Relaxed surfaces of WTi3Sc4N8 (R-3m)

Miller indices refer to the conventional cell with roughly a = 6.2 Å, c = 15.2 Å. A slab's termination, or an adsorbate's site, needn't be the most stable one. Unless it was free, the lattice is the bulk crystal's, which may come from another functional.

A (01-12) slab (16 N, 8 Sc, 6 Ti and 2 W atoms), relaxed in RPBE with the first 16 atoms held:
32
Lattice="6.2029 0 0 0 6.2379 0 0 0 21.5752" pbc="T T F"
N 0 0.103 6.192
N 0 3.078 6.222
N 3.101 3.084 6.213
N 3.101 0.116 6.267
Sc 1.548 4.733 6.277
Sc 4.655 4.733 6.277
Ti 1.536 1.581 6.406
Ti 4.667 1.581 6.406
W 0 0.07 8.439
Ti 3.101 0.07 8.439
N 1.558 1.583 8.402
N 4.645 1.583 8.402
Sc 0 3.189 8.439
Sc 3.101 3.189 8.439
N 1.558 4.795 8.477
N 4.645 4.795 8.477
N 3.101 0.032 10.645
Sc 1.543 1.6 10.598
Sc 4.659 1.6 10.598
N 3.101 3.24 10.649
Ti 1.555 4.786 10.606
Ti 4.648 4.786 10.606
N 0 0.021 10.677
N 0 3.247 10.684
W 3.101 3.237 12.613
Ti 0 3.236 12.664
Sc 0 0.073 12.808
Sc 3.101 0.087 12.818
N 1.576 1.763 12.893
N 4.627 1.763 12.893
N 1.562 4.697 12.878
N 4.641 4.697 12.878

A (01-12) slab (16 N, 8 Sc, 6 Ti and 2 W atoms), relaxed in RPBE with the first 16 atoms held:
32
Lattice="6.2029 0 0 0 6.2379 0 0 0 21.5752" pbc="T T F"
N 1.572 1.772 6.17
N 4.631 1.772 6.17
N 1.558 4.72 6.188
N 4.645 4.72 6.188
Sc 0 0.084 6.288
Sc 3.101 0.1 6.265
Ti 0 3.25 6.389
W 3.101 3.259 6.435
Sc 1.551 1.647 8.437
Sc 4.652 1.647 8.437
N 0 3.263 8.397
N 3.101 3.26 8.409
Ti 1.551 4.765 8.437
Ti 4.652 4.765 8.437
N 0 0.033 8.464
N 3.101 0.03 8.477
Ti 3.101 0.037 10.586
W 0 0.076 10.636
Sc 0 3.241 10.601
Sc 3.101 3.222 10.605
N 1.563 4.802 10.648
N 4.64 4.802 10.648
N 1.561 1.602 10.675
N 4.642 1.602 10.675
Ti 1.54 1.597 12.652
Ti 4.663 1.597 12.652
N 3.101 0.132 12.8
N 0 3.09 12.843
Sc 1.55 4.744 12.815
Sc 4.653 4.744 12.815
N 0 0.122 12.879
N 3.101 3.095 12.856

A (01-12) slab with CO added as an adsorbate (1 C, 16 N, 1 O, 8 Sc, 6 Ti and 2 W atoms), relaxed in RPBE with the first 16 atoms held:
34
Lattice="6.2029 0 0 0 6.2379 0 0 0 21.5752" pbc="T T F"
N 0 0.103 6.192
N 0 3.078 6.222
N 3.101 3.084 6.213
N 3.101 0.116 6.267
Sc 1.548 4.733 6.277
Sc 4.655 4.733 6.277
Ti 1.536 1.581 6.406
Ti 4.667 1.581 6.406
W 0 0.07 8.439
Ti 3.101 0.07 8.439
N 1.558 1.583 8.402
N 4.645 1.583 8.402
Sc 0 3.189 8.439
Sc 3.101 3.189 8.439
N 1.558 4.795 8.477
N 4.645 4.795 8.477
N 0 0.006 10.641
Sc 1.566 1.621 10.642
Sc 4.637 1.622 10.642
N 3.102 3.25 10.618
N 3.101 0.015 10.692
N 0 3.237 10.726
Ti 1.601 4.742 10.686
Ti 4.602 4.742 10.685
Ti 0 3.199 12.71
Sc 6.201 0.082 12.8
N 1.516 4.73 12.812
N 4.686 4.73 12.813
Sc 3.102 0.108 12.888
N 1.517 1.708 12.858
N 4.685 1.709 12.858
W 3.102 3.249 12.864
C 3.09 3.286 14.861
O 3.073 3.334 16.036
